Relaxed structures from a DFT study of an adlayer of atomic F on Rh(111)

They can include metastable forms and reference structures, such as a clean host or a free molecule. Learned potentials proposed many of the starting structures, and made any amorphous part.

A slab (F8Rh64), relaxed in rev-vdW-DF2 with the first 32 atoms held:
72
Lattice="10.7803 0 0 -5.3901 9.336 0 0 0 22.5" pbc="T T F"
Rh 0 1.556 6
Rh 2.695 1.556 6
Rh 5.39 1.556 6
Rh 8.085 1.556 6
Rh -1.347 3.89 6
Rh 1.347 3.89 6
Rh 4.043 3.89 6
Rh 6.738 3.89 6
Rh -2.695 6.224 6
Rh 0 6.224 6
Rh 2.695 6.224 6
Rh 5.39 6.224 6
Rh -4.043 8.558 6
Rh -1.348 8.558 6
Rh 1.348 8.558 6
Rh 4.043 8.558 6
Rh 1.347 0.778 8.2
Rh 4.043 0.778 8.2
Rh 6.738 0.778 8.2
Rh 9.433 0.778 8.2
Rh 0 3.112 8.2
Rh 2.695 3.112 8.2
Rh 5.39 3.112 8.2
Rh 8.085 3.112 8.2
Rh -1.347 5.446 8.2
Rh 1.347 5.446 8.2
Rh 4.043 5.446 8.2
Rh 6.738 5.446 8.2
Rh -2.695 7.78 8.2
Rh 0 7.78 8.2
Rh 2.695 7.78 8.2
Rh 5.39 7.78 8.2
Rh 2.695 0.004 10.342
Rh 5.41 0.006 10.347
Rh 1.342 2.339 10.339
Rh -0.019 4.686 10.343
Rh 4.036 6.982 10.347
Rh 5.386 9.334 10.342
Rh 4.034 2.348 10.413
Rh 6.721 2.337 10.417
Rh 9.423 2.321 10.418
Rh 2.663 4.66 10.376
Rh 5.396 4.678 10.411
Rh 8.087 4.655 10.414
Rh -4.024 7.002 10.413
Rh -1.341 7.035 10.377
Rh 1.348 7 10.449
Rh 2.715 9.316 10.373
Rh -0.017 1.527 12.504
Rh 2.675 1.586 12.497
Rh 5.368 1.573 12.534
Rh -1.352 3.87 12.532
Rh 1.305 3.902 12.516
Rh 5.411 6.229 12.531
Rh 4.054 8.519 12.515
Rh -4.012 8.562 12.501
Rh -1.319 8.59 12.518
Rh 8.099 1.519 12.555
Rh 4.001 3.893 12.557
Rh 6.737 3.891 12.577
Rh 2.653 6.184 12.558
Rh -2.674 6.257 12.551
Rh -0.02 6.282 12.562
Rh 1.405 8.545 12.554
F 1.336 0.797 14.089
F 4.428 0.521 14.167
F 7.329 0.465 14.201
F 0.03 3.594 14.166
F 3.47 5.084 14.199
F -1.379 6.135 14.201
F 4.974 7.575 14.161
F 6.718 3.914 14.492

A slab (F12Rh64), relaxed in rev-vdW-DF2 with the first 32 atoms held:
76
Lattice="10.7803 0 0 -5.3901 9.336 0 0 0 22.5" pbc="T T F"
Rh 0 1.556 6
Rh 2.695 1.556 6
Rh 5.39 1.556 6
Rh 8.085 1.556 6
Rh -1.347 3.89 6
Rh 1.347 3.89 6
Rh 4.043 3.89 6
Rh 6.738 3.89 6
Rh -2.695 6.224 6
Rh 0 6.224 6
Rh 2.695 6.224 6
Rh 5.39 6.224 6
Rh -4.043 8.558 6
Rh -1.348 8.558 6
Rh 1.348 8.558 6
Rh 4.043 8.558 6
Rh 1.347 0.778 8.2
Rh 4.043 0.778 8.2
Rh 6.738 0.778 8.2
Rh 9.433 0.778 8.2
Rh 0 3.112 8.2
Rh 2.695 3.112 8.2
Rh 5.39 3.112 8.2
Rh 8.085 3.112 8.2
Rh -1.347 5.446 8.2
Rh 1.347 5.446 8.2
Rh 4.043 5.446 8.2
Rh 6.738 5.446 8.2
Rh -2.695 7.78 8.2
Rh 0 7.78 8.2
Rh 2.695 7.78 8.2
Rh 5.39 7.78 8.2
Rh 5.384 0.009 10.35
Rh -2.701 4.677 10.35
Rh -0.001 0 10.392
Rh 2.691 0.007 10.426
Rh 1.347 2.349 10.395
Rh 6.741 2.329 10.373
Rh 9.432 2.328 10.359
Rh 4.027 2.351 10.405
Rh -0.005 4.666 10.411
Rh 2.694 4.668 10.392
Rh 5.386 4.675 10.426
Rh -1.344 6.997 10.373
Rh 1.347 6.996 10.359
Rh 4.043 7.018 10.395
Rh 6.722 7.019 10.405
Rh 2.69 9.334 10.411
Rh 8.062 1.524 12.544
Rh -0.009 1.568 12.504
Rh 5.397 1.557 12.519
Rh -1.368 3.89 12.509
Rh 6.762 3.881 12.498
Rh -2.688 6.225 12.519
Rh -0.023 6.192 12.544
Rh 2.686 6.236 12.504
Rh -1.324 8.549 12.498
Rh 1.327 8.558 12.508
Rh 2.713 1.518 12.569
Rh 1.273 3.916 12.577
Rh 4.1 3.897 12.576
Rh 5.408 6.186 12.569
Rh -3.986 8.565 12.576
Rh 3.968 8.584 12.577
F 2.701 3.122 14.045
F 5.397 7.79 14.045
F 8.069 3.29 14.089
F -0.017 7.958 14.089
F 2.346 0.207 14.199
F 8.417 0.21 14.201
F 0.331 4.878 14.201
F 5.041 4.875 14.199
F 5.402 1.591 14.423
F -0.029 1.732 14.394
F -2.683 6.259 14.423
F 2.666 6.4 14.394

A slab (F12Rh64), relaxed in rev-vdW-DF2 with the first 32 atoms held:
76
Lattice="10.7803 0 0 -5.3901 9.336 0 0 0 22.5" pbc="T T F"
Rh 0 1.556 6
Rh 2.695 1.556 6
Rh 5.39 1.556 6
Rh 8.085 1.556 6
Rh -1.347 3.89 6
Rh 1.347 3.89 6
Rh 4.043 3.89 6
Rh 6.738 3.89 6
Rh -2.695 6.224 6
Rh 0 6.224 6
Rh 2.695 6.224 6
Rh 5.39 6.224 6
Rh -4.043 8.558 6
Rh -1.348 8.558 6
Rh 1.348 8.558 6
Rh 4.043 8.558 6
Rh 1.347 0.778 8.2
Rh 4.043 0.778 8.2
Rh 6.738 0.778 8.2
Rh 9.433 0.778 8.2
Rh 0 3.112 8.2
Rh 2.695 3.112 8.2
Rh 5.39 3.112 8.2
Rh 8.085 3.112 8.2
Rh -1.347 5.446 8.2
Rh 1.347 5.446 8.2
Rh 4.043 5.446 8.2
Rh 6.738 5.446 8.2
Rh -2.695 7.78 8.2
Rh 0 7.78 8.2
Rh 2.695 7.78 8.2
Rh 5.39 7.78 8.2
Rh -1.344 2.329 10.348
Rh 4.046 2.329 10.348
Rh 2.696 0 10.431
Rh 8.086 0 10.431
Rh 1.346 2.345 10.374
Rh 6.736 2.345 10.374
Rh -0.014 4.675 10.407
Rh 2.684 4.673 10.363
Rh 5.376 4.675 10.407
Rh 8.074 4.673 10.363
Rh -1.338 6.999 10.395
Rh 1.343 7.007 10.389
Rh 4.051 6.999 10.395
Rh 6.733 7.007 10.389
Rh 0.007 9.319 10.405
Rh 5.397 9.319 10.405
Rh 0.012 1.561 12.516
Rh 2.701 1.591 12.515
Rh 5.402 1.561 12.516
Rh 8.092 1.59 12.515
Rh -1.363 3.873 12.512
Rh 1.303 3.898 12.529
Rh 4.028 3.873 12.512
Rh 6.692 3.898 12.53
Rh -2.686 6.208 12.507
Rh 2.704 6.208 12.507
Rh -0.021 6.154 12.58
Rh 5.37 6.154 12.579
Rh -4.008 8.604 12.576
Rh -1.376 8.593 12.562
Rh 1.383 8.604 12.576
Rh 4.015 8.593 12.561
F 0.014 7.784 14.048
F 5.406 7.782 14.049
F 2.904 2.992 14.106
F 8.294 2.992 14.106
F 0.394 4.823 14.197
F 5.786 4.82 14.197
F -2.677 8.949 14.197
F 2.711 8.951 14.197
F 0.048 1.559 14.419
F 5.437 1.558 14.419
F -2.562 6.142 14.398
F 2.827 6.144 14.398

A slab (F12Rh64), relaxed in rev-vdW-DF2 with the first 32 atoms held:
76
Lattice="10.7803 0 0 -5.3901 9.336 0 0 0 22.5" pbc="T T F"
Rh 0 1.556 6
Rh 2.695 1.556 6
Rh 5.39 1.556 6
Rh 8.085 1.556 6
Rh -1.347 3.89 6
Rh 1.347 3.89 6
Rh 4.043 3.89 6
Rh 6.738 3.89 6
Rh -2.695 6.224 6
Rh 0 6.224 6
Rh 2.695 6.224 6
Rh 5.39 6.224 6
Rh -4.043 8.558 6
Rh -1.348 8.558 6
Rh 1.348 8.558 6
Rh 4.043 8.558 6
Rh 1.347 0.778 8.2
Rh 4.043 0.778 8.2
Rh 6.738 0.778 8.2
Rh 9.433 0.778 8.2
Rh 0 3.112 8.2
Rh 2.695 3.112 8.2
Rh 5.39 3.112 8.2
Rh 8.085 3.112 8.2
Rh -1.347 5.446 8.2
Rh 1.347 5.446 8.2
Rh 4.043 5.446 8.2
Rh 6.738 5.446 8.2
Rh -2.695 7.78 8.2
Rh 0 7.78 8.2
Rh 2.695 7.78 8.2
Rh 5.39 7.78 8.2
Rh -1.355 2.348 10.328
Rh 1.332 7.002 10.327
Rh 2.695 0.004 10.428
Rh 5.4 0.002 10.38
Rh 8.081 0.002 10.356
Rh 10.768 0.017 10.39
Rh 1.332 2.348 10.399
Rh 4.034 2.339 10.429
Rh 6.741 2.325 10.38
Rh -2.686 4.674 10.377
Rh -0.018 4.679 10.43
Rh 2.675 4.675 10.399
Rh 5.387 4.666 10.428
Rh -1.348 6.991 10.377
Rh 4.022 7.004 10.39
Rh 6.718 7.014 10.418
Rh 5.423 1.538 12.544
Rh 8.066 1.545 12.499
Rh -0.006 1.556 12.509
Rh 1.353 3.887 12.506
Rh 6.761 3.872 12.514
Rh -2.698 6.226 12.532
Rh 2.693 6.23 12.509
Rh -1.32 8.547 12.514
Rh 1.348 8.58 12.499
Rh 4.024 8.569 12.483
Rh 2.746 1.494 12.585
Rh -1.392 3.921 12.574
Rh 4.122 3.878 12.585
Rh -0.048 6.247 12.574
Rh 5.415 6.179 12.569
Rh -3.991 8.56 12.569
F 9.291 0.885 14.087
F 2.891 2.999 14.094
F -0.001 3.091 14.08
F 1.365 5.457 14.079
F 5.479 7.729 14.067
F 2.532 7.849 14.087
F 2.048 0.358 14.22
F 7.935 3.526 14.165
F 4.757 5.05 14.22
F -0.433 7.704 14.165
F 5.503 1.491 14.45
F -2.795 6.282 14.433

A slab (F12Rh64), relaxed in rev-vdW-DF2 with the first 32 atoms held:
76
Lattice="10.7803 0 0 -5.3901 9.336 0 0 0 22.5" pbc="T T F"
Rh 0 1.556 6
Rh 2.695 1.556 6
Rh 5.39 1.556 6
Rh 8.085 1.556 6
Rh -1.347 3.89 6
Rh 1.347 3.89 6
Rh 4.043 3.89 6
Rh 6.738 3.89 6
Rh -2.695 6.224 6
Rh 0 6.224 6
Rh 2.695 6.224 6
Rh 5.39 6.224 6
Rh -4.043 8.558 6
Rh -1.348 8.558 6
Rh 1.348 8.558 6
Rh 4.043 8.558 6
Rh 1.347 0.778 8.2
Rh 4.043 0.778 8.2
Rh 6.738 0.778 8.2
Rh 9.433 0.778 8.2
Rh 0 3.112 8.2
Rh 2.695 3.112 8.2
Rh 5.39 3.112 8.2
Rh 8.085 3.112 8.2
Rh -1.347 5.446 8.2
Rh 1.347 5.446 8.2
Rh 4.043 5.446 8.2
Rh 6.738 5.446 8.2
Rh -2.695 7.78 8.2
Rh 0 7.78 8.2
Rh 2.695 7.78 8.2
Rh 5.39 7.78 8.2
Rh 2.689 4.666 10.343
Rh 8.079 4.666 10.343
Rh 0.001 0.006 10.383
Rh 2.71 0.009 10.377
Rh 5.391 0.006 10.383
Rh 8.1 0.009 10.377
Rh 1.331 2.327 10.363
Rh 4.014 2.336 10.408
Rh 6.721 2.327 10.363
Rh 9.404 2.336 10.407
Rh -0.008 4.648 10.402
Rh 5.382 4.648 10.402
Rh -4.032 7 10.42
Rh -1.338 6.985 10.417
Rh 1.358 7 10.42
Rh 4.052 6.985 10.417
Rh -0.034 1.582 12.523
Rh 5.356 1.582 12.523
Rh -1.345 3.866 12.528
Rh 1.334 3.873 12.504
Rh 4.045 3.866 12.528
Rh 6.724 3.873 12.504
Rh -4.018 8.584 12.526
Rh -1.304 8.559 12.527
Rh 1.372 8.584 12.526
Rh 4.086 8.559 12.527
Rh 2.687 1.495 12.581
Rh 8.077 1.495 12.581
Rh -2.701 6.26 12.564
Rh 0.056 6.276 12.56
Rh 2.689 6.26 12.564
Rh 5.446 6.276 12.56
F 2.48 3.213 14.093
F 7.869 3.212 14.092
F -1.29 5.443 14.056
F 4.1 5.443 14.057
F 1.901 0.306 14.19
F 7.291 0.306 14.19
F 1.388 6.213 14.207
F 6.779 6.213 14.207
F -0.251 1.988 14.382
F 5.139 1.988 14.382
F -1.101 8.385 14.411
F 4.29 8.385 14.411

A slab (F14Rh64), relaxed in rev-vdW-DF2 with the first 32 atoms held:
78
Lattice="10.7803 0 0 -5.3901 9.336 0 0 0 22.5" pbc="T T F"
Rh 0 1.556 6
Rh 2.695 1.556 6
Rh 5.39 1.556 6
Rh 8.085 1.556 6
Rh -1.347 3.89 6
Rh 1.347 3.89 6
Rh 4.043 3.89 6
Rh 6.738 3.89 6
Rh -2.695 6.224 6
Rh 0 6.224 6
Rh 2.695 6.224 6
Rh 5.39 6.224 6
Rh -4.043 8.558 6
Rh -1.348 8.558 6
Rh 1.348 8.558 6
Rh 4.043 8.558 6
Rh 1.347 0.778 8.2
Rh 4.043 0.778 8.2
Rh 6.738 0.778 8.2
Rh 9.433 0.778 8.2
Rh 0 3.112 8.2
Rh 2.695 3.112 8.2
Rh 5.39 3.112 8.2
Rh 8.085 3.112 8.2
Rh -1.347 5.446 8.2
Rh 1.347 5.446 8.2
Rh 4.043 5.446 8.2
Rh 6.738 5.446 8.2
Rh -2.695 7.78 8.2
Rh 0 7.78 8.2
Rh 2.695 7.78 8.2
Rh 5.39 7.78 8.2
Rh 10.777 0.002 10.342
Rh 2.669 0.023 10.397
Rh 5.367 0.003 10.409
Rh -1.336 2.345 10.36
Rh 6.725 2.342 10.427
Rh 1.326 2.356 10.389
Rh 4.017 2.352 10.409
Rh -0.012 4.693 10.388
Rh 2.672 4.681 10.397
Rh 5.362 4.682 10.409
Rh 8.071 4.687 10.409
Rh -1.378 7.02 10.421
Rh 1.321 7 10.388
Rh 4.014 7.01 10.389
Rh 6.705 7.014 10.397
Rh 2.691 9.321 10.36
Rh 8.112 1.541 12.488
Rh -0.023 1.597 12.52
Rh 2.705 1.598 12.546
Rh -1.321 3.874 12.519
Rh 1.315 3.921 12.537
Rh -0.007 6.229 12.547
Rh 2.653 6.237 12.537
Rh 5.359 6.196 12.546
Rh 1.375 8.544 12.519
Rh -4.073 8.576 12.5
Rh 3.996 8.558 12.519
Rh 5.477 1.516 12.591
Rh 6.816 3.835 12.591
Rh 4.06 3.88 12.63
Rh -2.677 6.179 12.563
Rh -1.299 8.566 12.563
F 1.359 0.854 14.063
F 9.298 0.857 14.086
F -2.574 7.711 14.055
F 5.331 7.734 14.063
F 4.577 0.398 14.163
F 6.313 2.58 14.197
F 3.449 2.69 14.169
F 4.786 5.006 14.169
F 7.334 5.175 14.163
F -1.38 3.607 14.395
F 1.239 3.884 14.415
F -0.162 6.317 14.424
F 2.646 6.32 14.415
F 1.577 8.728 14.395

A slab (F14Rh64), relaxed in rev-vdW-DF2 with the first 32 atoms held:
78
Lattice="10.7803 0 0 -5.3901 9.336 0 0 0 22.5" pbc="T T F"
Rh 0 1.556 6
Rh 2.695 1.556 6
Rh 5.39 1.556 6
Rh 8.085 1.556 6
Rh -1.347 3.89 6
Rh 1.347 3.89 6
Rh 4.043 3.89 6
Rh 6.738 3.89 6
Rh -2.695 6.224 6
Rh 0 6.224 6
Rh 2.695 6.224 6
Rh 5.39 6.224 6
Rh -4.043 8.558 6
Rh -1.348 8.558 6
Rh 1.348 8.558 6
Rh 4.043 8.558 6
Rh 1.347 0.778 8.2
Rh 4.043 0.778 8.2
Rh 6.738 0.778 8.2
Rh 9.433 0.778 8.2
Rh 0 3.112 8.2
Rh 2.695 3.112 8.2
Rh 5.39 3.112 8.2
Rh 8.085 3.112 8.2
Rh -1.347 5.446 8.2
Rh 1.347 5.446 8.2
Rh 4.043 5.446 8.2
Rh 6.738 5.446 8.2
Rh -2.695 7.78 8.2
Rh 0 7.78 8.2
Rh 2.695 7.78 8.2
Rh 5.39 7.78 8.2
Rh 2.658 0.033 10.372
Rh 5.365 0.04 10.364
Rh 8.044 0.03 10.413
Rh 10.734 0.026 10.424
Rh 1.295 2.357 10.404
Rh 4.02 2.37 10.361
Rh 6.699 2.356 10.42
Rh 9.387 2.355 10.413
Rh -0.055 4.696 10.403
Rh 2.648 4.695 10.408
Rh 5.348 4.669 10.361
Rh 8.038 4.67 10.364
Rh -1.397 7.031 10.389
Rh 1.295 7.036 10.403
Rh 3.996 7.036 10.404
Rh 6.69 7.018 10.372
Rh 2.702 1.553 12.487
Rh 5.397 6.219 12.486
Rh -2.725 6.266 12.497
Rh -4.005 8.536 12.536
Rh -1.399 8.563 12.497
Rh 0.066 1.506 12.598
Rh 5.374 1.52 12.566
Rh 8.103 1.546 12.577
Rh -1.345 3.894 12.557
Rh 1.357 3.869 12.554
Rh 4.071 3.873 12.579
Rh 6.76 3.922 12.566
Rh -0.027 6.24 12.554
Rh 2.718 6.226 12.554
Rh 4.119 8.526 12.598
Rh 1.345 8.553 12.557
F 4.403 0.335 14.149
F 7.285 0.439 14.142
F 3.213 2.69 14.139
F 5.941 2.794 14.138
F 8.653 2.807 14.142
F 1.896 5.129 14.123
F -0.851 5.19 14.134
F 4.667 5.209 14.139
F 7.302 5.355 14.149
F 0.47 7.478 14.134
F 10.049 0.422 14.182
F 0.58 2.756 14.16
F 3.293 7.456 14.16
F -3.8 8.418 14.431

A slab (F14Rh64), relaxed in rev-vdW-DF2 with the first 32 atoms held:
78
Lattice="10.7803 0 0 -5.3901 9.336 0 0 0 22.5" pbc="T T F"
Rh 0 1.556 6
Rh 2.695 1.556 6
Rh 5.39 1.556 6
Rh 8.085 1.556 6
Rh -1.347 3.89 6
Rh 1.347 3.89 6
Rh 4.043 3.89 6
Rh 6.738 3.89 6
Rh -2.695 6.224 6
Rh 0 6.224 6
Rh 2.695 6.224 6
Rh 5.39 6.224 6
Rh -4.043 8.558 6
Rh -1.348 8.558 6
Rh 1.348 8.558 6
Rh 4.043 8.558 6
Rh 1.347 0.778 8.2
Rh 4.043 0.778 8.2
Rh 6.738 0.778 8.2
Rh 9.433 0.778 8.2
Rh 0 3.112 8.2
Rh 2.695 3.112 8.2
Rh 5.39 3.112 8.2
Rh 8.085 3.112 8.2
Rh -1.347 5.446 8.2
Rh 1.347 5.446 8.2
Rh 4.043 5.446 8.2
Rh 6.738 5.446 8.2
Rh -2.695 7.78 8.2
Rh 0 7.78 8.2
Rh 2.695 7.78 8.2
Rh 5.39 7.78 8.2
Rh 8.081 4.67 10.344
Rh 2.682 0.025 10.388
Rh 5.366 0.014 10.398
Rh 8.055 0.014 10.409
Rh 10.764 0.019 10.408
Rh 4.014 2.332 10.388
Rh 6.707 2.342 10.388
Rh 9.397 2.347 10.397
Rh 1.316 2.352 10.421
Rh -0.028 4.692 10.397
Rh 2.671 4.673 10.409
Rh 5.385 4.653 10.36
Rh -4.033 7.014 10.36
Rh -1.37 7.024 10.389
Rh 1.32 7.021 10.409
Rh 4.029 7.01 10.427
Rh 8.05 1.528 12.547
Rh 2.684 1.562 12.547
Rh 5.344 1.569 12.537
Rh -1.379 3.909 12.498
Rh 4.067 3.876 12.519
Rh 6.689 3.891 12.519
Rh 5.415 6.21 12.487
Rh -2.721 6.268 12.52
Rh 0.008 6.269 12.547
Rh -4.019 8.544 12.518
Rh -1.382 8.59 12.537
Rh 0.014 1.512 12.561
Rh 1.393 3.9 12.562
Rh 2.782 6.185 12.593
Rh 1.362 8.55 12.629
Rh 4.118 8.503 12.591
F 0.107 3.05 14.052
F 8.014 3.07 14.062
F -1.348 5.528 14.062
F 6.594 5.532 14.087
F 7.48 0.338 14.17
F 10.03 0.507 14.163
F 1.883 5.064 14.164
F 3.615 7.25 14.199
F 0.756 7.355 14.169
F 2.53 1.653 14.423
F 5.344 1.655 14.414
F 4.271 4.053 14.395
F -4.068 8.285 14.395
F -1.449 8.553 14.415

A slab (F14Rh64), relaxed in rev-vdW-DF2 with the first 32 atoms held:
78
Lattice="10.7803 0 0 -5.3901 9.336 0 0 0 22.5" pbc="T T F"
Rh 0 1.556 6
Rh 2.695 1.556 6
Rh 5.39 1.556 6
Rh 8.085 1.556 6
Rh -1.347 3.89 6
Rh 1.347 3.89 6
Rh 4.043 3.89 6
Rh 6.738 3.89 6
Rh -2.695 6.224 6
Rh 0 6.224 6
Rh 2.695 6.224 6
Rh 5.39 6.224 6
Rh -4.043 8.558 6
Rh -1.348 8.558 6
Rh 1.348 8.558 6
Rh 4.043 8.558 6
Rh 1.347 0.778 8.2
Rh 4.043 0.778 8.2
Rh 6.738 0.778 8.2
Rh 9.433 0.778 8.2
Rh 0 3.112 8.2
Rh 2.695 3.112 8.2
Rh 5.39 3.112 8.2
Rh 8.085 3.112 8.2
Rh -1.347 5.446 8.2
Rh 1.347 5.446 8.2
Rh 4.043 5.446 8.2
Rh 6.738 5.446 8.2
Rh -2.695 7.78 8.2
Rh 0 7.78 8.2
Rh 2.695 7.78 8.2
Rh 5.39 7.78 8.2
Rh 9.429 2.335 10.346
Rh 0.025 0.01 10.39
Rh 5.42 0.014 10.422
Rh 8.114 0.013 10.4
Rh 1.347 2.318 10.358
Rh 4.067 2.337 10.409
Rh 6.76 2.357 10.397
Rh -2.679 4.689 10.387
Rh -0.014 4.676 10.358
Rh 2.711 4.675 10.427
Rh 5.416 4.689 10.41
Rh -4.025 7.017 10.401
Rh -1.34 7.024 10.388
Rh 1.364 7.018 10.409
Rh 4.07 7.017 10.407
Rh -2.671 9.333 10.388
Rh 2.669 1.545 12.518
Rh 0.042 1.561 12.518
Rh 8.107 1.575 12.507
Rh -1.324 3.929 12.514
Rh 1.325 3.875 12.485
Rh 6.728 3.939 12.549
Rh -0.022 6.205 12.516
Rh -2.66 6.252 12.538
Rh 4.076 8.528 12.543
Rh -3.998 8.578 12.535
Rh -1.343 8.556 12.545
Rh 5.34 1.556 12.562
Rh 3.957 3.845 12.588
Rh 2.619 6.162 12.597
Rh 5.374 6.22 12.627
Rh 1.329 8.503 12.563
F 6.64 0.712 14.052
F 9.503 0.735 14.065
F 0.155 3.201 14.086
F 8.09 3.201 14.066
F 4.866 2.722 14.165
F 3.128 4.908 14.203
F 5.973 5.022 14.171
F 4.648 7.338 14.171
F 2.099 7.501 14.167
F 2.466 1.725 14.393
F 0.007 5.957 14.394
F -2.606 6.23 14.416
F -4.004 8.665 14.412
F -1.196 8.661 14.422

A slab (F16Rh64), relaxed in rev-vdW-DF2 with the first 32 atoms held:
80
Lattice="10.7803 0 0 -5.3901 9.336 0 0 0 22.5" pbc="T T F"
Rh 0 1.556 6
Rh 2.695 1.556 6
Rh 5.39 1.556 6
Rh 8.085 1.556 6
Rh -1.347 3.89 6
Rh 1.347 3.89 6
Rh 4.043 3.89 6
Rh 6.738 3.89 6
Rh -2.695 6.224 6
Rh 0 6.224 6
Rh 2.695 6.224 6
Rh 5.39 6.224 6
Rh -4.043 8.558 6
Rh -1.348 8.558 6
Rh 1.348 8.558 6
Rh 4.043 8.558 6
Rh 1.347 0.778 8.2
Rh 4.043 0.778 8.2
Rh 6.738 0.778 8.2
Rh 9.433 0.778 8.2
Rh 0 3.112 8.2
Rh 2.695 3.112 8.2
Rh 5.39 3.112 8.2
Rh 8.085 3.112 8.2
Rh -1.347 5.446 8.2
Rh 1.347 5.446 8.2
Rh 4.043 5.446 8.2
Rh 6.738 5.446 8.2
Rh -2.695 7.78 8.2
Rh 0 7.78 8.2
Rh 2.695 7.78 8.2
Rh 5.39 7.78 8.2
Rh 2.634 0.034 10.397
Rh 5.329 0.034 10.397
Rh 8.024 0.034 10.397
Rh 10.719 0.034 10.397
Rh 1.286 2.368 10.397
Rh 3.982 2.369 10.397
Rh 6.677 2.368 10.397
Rh 9.372 2.368 10.397
Rh -0.061 4.702 10.396
Rh 2.634 4.702 10.397
Rh 5.329 4.703 10.396
Rh 8.024 4.702 10.396
Rh -1.409 7.036 10.397
Rh 1.286 7.036 10.397
Rh 3.981 7.036 10.397
Rh 6.676 7.036 10.397
Rh 0.021 1.543 12.554
Rh 2.716 1.543 12.553
Rh 5.41 1.544 12.554
Rh 8.105 1.544 12.554
Rh -1.326 3.877 12.554
Rh 1.369 3.877 12.553
Rh 4.064 3.879 12.554
Rh 6.759 3.878 12.553
Rh -2.675 6.212 12.553
Rh 0.02 6.211 12.554
Rh 2.715 6.212 12.554
Rh 5.411 6.212 12.554
Rh -4.022 8.546 12.553
Rh -1.327 8.546 12.553
Rh 1.368 8.546 12.554
Rh 4.063 8.546 12.554
F 1.939 0.436 14.137
F 4.633 0.437 14.137
F 7.328 0.437 14.137
F 10.023 0.436 14.138
F 0.591 2.77 14.137
F 3.286 2.771 14.137
F 5.981 2.771 14.137
F 8.676 2.77 14.137
F -0.757 5.104 14.138
F 1.938 5.105 14.137
F 4.633 5.105 14.138
F 7.329 5.105 14.137
F -2.104 7.439 14.137
F 0.59 7.438 14.137
F 3.286 7.439 14.137
F 5.981 7.438 14.137

A slab (F16Rh64), relaxed in rev-vdW-DF2 with the first 32 atoms held:
80
Lattice="10.7803 0 0 -5.3901 9.336 0 0 0 22.5" pbc="T T F"
Rh 0 1.556 6
Rh 2.695 1.556 6
Rh 5.39 1.556 6
Rh 8.085 1.556 6
Rh -1.347 3.89 6
Rh 1.347 3.89 6
Rh 4.043 3.89 6
Rh 6.738 3.89 6
Rh -2.695 6.224 6
Rh 0 6.224 6
Rh 2.695 6.224 6
Rh 5.39 6.224 6
Rh -4.043 8.558 6
Rh -1.348 8.558 6
Rh 1.348 8.558 6
Rh 4.043 8.558 6
Rh 1.347 0.778 8.2
Rh 4.043 0.778 8.2
Rh 6.738 0.778 8.2
Rh 9.433 0.778 8.2
Rh 0 3.112 8.2
Rh 2.695 3.112 8.2
Rh 5.39 3.112 8.2
Rh 8.085 3.112 8.2
Rh -1.347 5.446 8.2
Rh 1.347 5.446 8.2
Rh 4.043 5.446 8.2
Rh 6.738 5.446 8.2
Rh -2.695 7.78 8.2
Rh 0 7.78 8.2
Rh 2.695 7.78 8.2
Rh 5.39 7.78 8.2
Rh 2.637 0.032 10.396
Rh 5.331 0.031 10.396
Rh 8.027 0.032 10.396
Rh 10.721 0.031 10.396
Rh 1.289 2.365 10.396
Rh 3.984 2.366 10.396
Rh 6.679 2.365 10.396
Rh 9.374 2.365 10.396
Rh -0.058 4.699 10.396
Rh 2.636 4.699 10.396
Rh 5.332 4.7 10.396
Rh 8.026 4.699 10.396
Rh -1.406 7.033 10.396
Rh 1.289 7.034 10.396
Rh 3.984 7.033 10.396
Rh 6.679 7.034 10.396
Rh 0.023 1.539 12.552
Rh 2.719 1.541 12.552
Rh 5.413 1.54 12.552
Rh 8.109 1.54 12.552
Rh -1.323 3.874 12.552
Rh 1.371 3.873 12.552
Rh 4.066 3.874 12.552
Rh 6.761 3.873 12.552
Rh -2.671 6.207 12.552
Rh 0.024 6.208 12.552
Rh 2.718 6.207 12.552
Rh 5.414 6.208 12.552
Rh -4.019 8.542 12.552
Rh -1.324 8.542 12.552
Rh 1.371 8.542 12.552
Rh 4.066 8.541 12.552
F 1.94 0.433 14.135
F 4.634 0.433 14.135
F 7.329 0.434 14.135
F 10.024 0.433 14.135
F 0.592 2.767 14.135
F 3.287 2.768 14.135
F 5.981 2.768 14.135
F 8.677 2.768 14.135
F -0.756 5.102 14.135
F 1.939 5.102 14.135
F 4.635 5.102 14.135
F 7.329 5.102 14.135
F -2.103 7.435 14.135
F 0.592 7.436 14.135
F 3.286 7.436 14.135
F 5.983 7.436 14.135
